Relaxed structures: P63/mmc BN(0001) on F-43m BeS(111)A

7 cells of BN(0001) on 4 of BeS(111)A, with [1-540] along [10-1]; the film is strained by +3.9% and +3.9% in the plane and +0.4% along its normal. The learned potential PET-MAD placed the film on the substrate, for up to three pairs of terminations. DFT then relaxed up to 6 Å on each side of the interface, with the rest of the substrate held and the rest of the film rigid, and the same atoms of each slab alone.

The interface (42 B, 32 Be, 42 N and 32 S atoms), relaxed in r2SCAN+rVV10:
148
Lattice="6.8798 0 0 3.4399 5.9581 0 0 0 53.76" pbc="T T F"
Be 1.72 2.975 6.608
S 5.16 0.992 7.047
S 1.721 1.044 7.075
S 3.393 3.945 7.068
S 6.924 3.944 7.068
Be 5.157 4.962 7.757
Be 3.545 1.925 7.873
Be 6.775 1.925 7.873
Be 8.598 5.085 7.871
S 5.161 4.962 9.867
S 3.441 1.986 9.953
S 6.879 1.985 9.953
S 8.601 4.966 9.952
Be 3.444 0.003 10.627
Be 6.877 0.002 10.628
Be 1.72 2.979 10.635
Be 5.16 2.973 10.628
S 0 0 12.723
S 3.44 0 12.723
S 1.72 2.979 12.723
S 5.16 2.979 12.723
Be 1.72 0.993 13.426
Be 5.16 0.993 13.426
Be 3.44 3.972 13.426
Be 6.88 3.972 13.426
S 1.72 0.993 15.532
S 5.16 0.993 15.532
S 3.44 3.972 15.532
S 6.88 3.972 15.532
Be 3.44 1.986 16.234
Be 6.88 1.986 16.234
Be 5.16 4.965 16.234
Be 8.6 4.965 16.234
S 3.44 1.986 18.341
S 6.88 1.986 18.341
S 5.16 4.965 18.341
S 8.6 4.965 18.341
Be 0 0 19.043
Be 3.44 0 19.043
Be 1.72 2.979 19.043
Be 5.16 2.979 19.043
S 0 0 21.149
S 3.44 0 21.149
S 1.72 2.979 21.149
S 5.16 2.979 21.149
Be 1.72 0.993 21.852
Be 5.16 0.993 21.852
Be 3.44 3.972 21.852
Be 6.88 3.972 21.852
S 1.721 0.99 23.956
S 5.163 0.99 23.958
S 3.44 3.979 23.957
S 6.877 3.973 23.957
Be 3.442 1.988 24.61
Be 6.882 1.979 24.692
Be 5.156 4.968 24.698
Be 8.602 4.966 24.695
S 6.878 1.908 26.805
S 3.443 1.988 26.787
S 5.097 5.001 26.811
S 8.656 4.996 26.809
Be 5.254 3.033 26.928
Be 8.505 3.024 26.935
Be 6.879 5.854 26.942
B 5.161 0.274 30.273
N 3.682 0.557 30.257
B 0.737 1.124 30.27
N 6.142 1.407 30.284
B 3.197 1.979 30.26
N 1.723 2.264 30.255
B 5.653 2.825 30.268
N 4.178 3.114 30.261
B 8.111 3.685 30.276
N 6.635 3.963 30.273
B 3.686 4.534 30.271
N 9.094 4.817 30.289
B 6.137 5.38 30.272
N 4.667 5.666 30.282
N 5.165 0.284 33.556
B 3.691 0.568 33.554
N 0.743 1.138 33.557
B 6.147 1.419 33.554
N 3.198 1.986 33.558
B 1.725 2.273 33.553
N 5.654 2.838 33.557
B 4.18 3.123 33.557
N 8.112 3.691 33.557
B 6.638 3.973 33.556
N 3.688 4.54 33.556
B 9.095 4.824 33.553
N 6.147 5.392 33.557
B 4.671 5.675 33.552
B 5.161 0.285 36.81
N 3.687 0.568 36.81
B 0.738 1.136 36.81
N 6.144 1.419 36.81
B 3.195 1.987 36.81
N 1.721 2.271 36.81
B 5.652 2.838 36.81
N 4.178 3.122 36.81
B 8.109 3.689 36.81
N 6.635 3.973 36.81
B 3.687 4.54 36.81
N 9.092 4.824 36.81
B 6.144 5.391 36.81
N 4.67 5.675 36.81
N 5.161 0.285 40.058
B 3.687 0.568 40.058
N 0.738 1.136 40.058
B 6.144 1.419 40.058
N 3.195 1.987 40.058
B 1.721 2.271 40.058
N 5.652 2.838 40.058
B 4.178 3.122 40.058
N 8.109 3.689 40.058
B 6.635 3.973 40.058
N 3.687 4.54 40.058
B 9.092 4.824 40.058
N 6.144 5.391 40.058
B 4.67 5.675 40.058
B 5.163 0.28 43.475
N 3.689 0.563 43.475
B 0.741 1.131 43.475
N 6.146 1.414 43.475
B 3.198 1.982 43.475
N 1.724 2.265 43.475
B 5.655 2.833 43.475
N 4.181 3.116 43.475
B 8.112 3.684 43.475
N 6.638 3.968 43.475
B 3.689 4.536 43.475
N 9.095 4.819 43.475
B 6.146 5.387 43.475
N 4.672 5.67 43.475
N 5.17 0.285 46.896
B 3.696 0.569 46.895
N 0.747 1.136 46.896
B 6.153 1.42 46.895
N 3.204 1.987 46.896
B 1.73 2.271 46.895
N 5.661 2.838 46.896
B 4.187 3.122 46.895
N 8.118 3.689 46.896
B 6.644 3.973 46.895
N 3.695 4.541 46.896
B 9.101 4.824 46.895
N 6.152 5.392 46.896
B 4.679 5.676 46.895

The strained slab of P63/mmc BN(0001) alone (42 B and 42 N atoms), relaxed in r2SCAN+rVV10:
84
Lattice="6.8798 0 0 3.4399 5.9581 0 0 0 30.24" pbc="T T F"
B 5.168 0.285 6.668
N 3.693 0.569 6.666
B 0.745 1.136 6.668
N 6.15 1.42 6.666
B 3.202 1.988 6.668
N 1.727 2.271 6.666
B 5.659 2.839 6.668
N 4.184 3.123 6.666
B 8.116 3.69 6.668
N 6.641 3.974 6.665
B 3.694 4.541 6.668
N 9.098 4.825 6.666
B 6.151 5.392 6.668
N 4.676 5.676 6.666
N 5.163 0.29 10.065
B 3.689 0.574 10.065
N 0.74 1.141 10.065
B 6.146 1.425 10.065
N 3.197 1.992 10.065
B 1.723 2.276 10.065
N 5.654 2.843 10.065
B 4.18 3.127 10.065
N 8.111 3.694 10.065
B 6.638 3.978 10.065
N 3.689 4.545 10.065
B 9.095 4.829 10.065
N 6.146 5.397 10.065
B 4.672 5.681 10.065
B 5.156 0.289 13.488
N 3.682 0.573 13.488
B 0.733 1.14 13.488
N 6.139 1.424 13.488
B 3.19 1.991 13.488
N 1.716 2.275 13.488
B 5.647 2.842 13.488
N 4.173 3.126 13.488
B 8.104 3.694 13.488
N 6.63 3.977 13.488
B 3.682 4.545 13.488
N 9.087 4.829 13.488
B 6.139 5.396 13.488
N 4.665 5.68 13.488
N 5.156 0.289 16.736
B 3.682 0.573 16.736
N 0.733 1.14 16.736
B 6.139 1.424 16.736
N 3.19 1.991 16.736
B 1.716 2.275 16.736
N 5.647 2.842 16.736
B 4.173 3.126 16.736
N 8.104 3.694 16.736
B 6.63 3.977 16.736
N 3.682 4.545 16.736
B 9.087 4.829 16.736
N 6.139 5.396 16.736
B 4.665 5.68 16.736
B 5.158 0.284 20.153
N 3.684 0.568 20.153
B 0.736 1.135 20.153
N 6.141 1.419 20.153
B 3.193 1.987 20.153
N 1.718 2.27 20.153
B 5.65 2.838 20.153
N 4.176 3.121 20.153
B 8.107 3.689 20.153
N 6.633 3.972 20.153
B 3.684 4.54 20.153
N 9.09 4.823 20.153
B 6.141 5.391 20.153
N 4.667 5.675 20.153
N 5.165 0.289 23.575
B 3.691 0.573 23.573
N 0.742 1.141 23.575
B 6.148 1.424 23.573
N 3.199 1.992 23.575
B 1.725 2.276 23.573
N 5.656 2.843 23.575
B 4.182 3.127 23.573
N 8.113 3.694 23.575
B 6.639 3.978 23.573
N 3.69 4.545 23.575
B 9.096 4.829 23.573
N 6.147 5.396 23.575
B 4.673 5.68 23.573

The interface (42 B, 32 Be, 42 N and 32 S atoms), relaxed in r2SCAN+rVV10:
148
Lattice="6.8798 0 0 3.4399 5.9581 0 0 0 56" pbc="T T F"
S 1.736 1 7.047
S 5.148 0.998 7.046
S 3.438 3.955 7.046
Be 3.443 1.986 7.826
Be 6.881 1.561 7.889
Be 4.793 5.174 7.887
Be 8.964 5.174 7.891
S 3.44 1.985 9.935
S 6.879 2.005 9.909
S 5.176 4.955 9.908
S 8.582 4.955 9.912
Be 3.438 0.021 10.618
Be 1.738 2.967 10.619
Be 5.141 2.969 10.618
Be 3.44 5.957 10.626
S 0 0 12.716
S 3.44 0 12.716
S 1.72 2.979 12.716
S 5.16 2.979 12.716
Be 1.72 0.993 13.418
Be 5.16 0.993 13.418
Be 3.44 3.972 13.418
Be 6.88 3.972 13.418
S 1.72 0.993 15.524
S 5.16 0.993 15.524
S 3.44 3.972 15.524
S 6.88 3.972 15.524
Be 3.44 1.986 16.226
Be 6.88 1.986 16.226
Be 5.16 4.965 16.226
Be 8.6 4.965 16.226
S 3.44 1.986 18.333
S 6.88 1.986 18.333
S 5.16 4.965 18.333
S 8.6 4.965 18.333
Be 0 0 19.035
Be 3.44 0 19.035
Be 1.72 2.979 19.035
Be 5.16 2.979 19.035
S 0 0 21.142
S 3.44 0 21.142
S 1.72 2.979 21.142
S 5.16 2.979 21.142
Be 1.72 0.993 21.844
Be 5.16 0.993 21.844
Be 3.44 3.972 21.844
Be 6.88 3.972 21.844
S 3.44 3.968 23.916
S 1.688 1.007 23.96
S 5.195 1.011 23.959
S 6.878 3.929 23.96
Be 3.44 1.972 24.574
Be 5.168 4.965 24.574
Be 8.59 4.967 24.571
Be 6.882 1.981 24.893
S 3.439 1.964 26.648
S 5.177 4.971 26.649
S 8.581 4.97 26.647
Be 6.879 5.955 26.897
S 6.881 1.981 27.237
Be 1.965 3.118 27.614
Be 4.914 3.117 27.616
Be 3.439 5.668 27.614
S 3.438 3.967 28.97
B 3.339 0.11 32.12
N 1.865 0.394 32.116
B 5.795 0.96 32.126
N 4.32 1.246 32.117
B 1.375 1.814 32.129
N 6.779 2.095 32.119
B 3.829 2.667 32.132
N 2.355 2.948 32.143
B 6.286 3.513 32.13
N 4.815 3.799 32.146
B 8.746 4.367 32.131
N 7.27 4.649 32.116
B 4.321 5.215 32.131
N 9.728 5.503 32.138
N 3.324 0.129 35.404
B 1.85 0.412 35.405
N 5.781 0.979 35.404
B 4.308 1.264 35.404
N 1.358 1.83 35.405
B 6.764 2.115 35.406
N 3.815 2.682 35.406
B 2.341 2.965 35.404
N 6.274 3.534 35.405
B 4.799 3.816 35.405
N 8.731 4.384 35.406
B 7.257 4.669 35.405
N 4.308 5.234 35.406
B 9.714 5.519 35.405
B 3.32 0.129 38.659
N 1.845 0.412 38.659
B 5.777 0.98 38.659
N 4.302 1.264 38.659
B 1.354 1.831 38.659
N 6.759 2.115 38.659
B 3.811 2.682 38.659
N 2.337 2.966 38.659
B 6.268 3.533 38.659
N 4.794 3.817 38.659
B 8.725 4.384 38.659
N 7.251 4.668 38.659
B 4.302 5.236 38.659
N 9.708 5.519 38.659
N 3.32 0.129 41.907
B 1.845 0.412 41.907
N 5.777 0.98 41.907
B 4.302 1.264 41.907
N 1.354 1.831 41.907
B 6.759 2.115 41.907
N 3.811 2.682 41.907
B 2.337 2.966 41.907
N 6.268 3.533 41.907
B 4.794 3.817 41.907
N 8.725 4.384 41.907
B 7.251 4.668 41.907
N 4.302 5.236 41.907
B 9.708 5.519 41.907
B 3.322 0.124 45.324
N 1.848 0.407 45.324
B 5.779 0.975 45.324
N 4.305 1.258 45.324
B 1.356 1.826 45.324
N 6.762 2.11 45.324
B 3.813 2.677 45.324
N 2.339 2.961 45.324
B 6.27 3.529 45.324
N 4.796 3.812 45.324
B 8.727 4.38 45.324
N 7.253 4.663 45.324
B 4.305 5.231 45.324
N 9.71 5.514 45.324
N 3.328 0.129 48.745
B 1.854 0.413 48.744
N 5.785 0.98 48.745
B 4.311 1.264 48.744
N 1.363 1.831 48.745
B 6.768 2.115 48.744
N 3.82 2.682 48.745
B 2.346 2.966 48.744
N 6.277 3.534 48.745
B 4.803 3.817 48.744
N 8.734 4.385 48.745
B 7.26 4.668 48.744
N 4.311 5.236 48.745
B 9.717 5.52 48.744
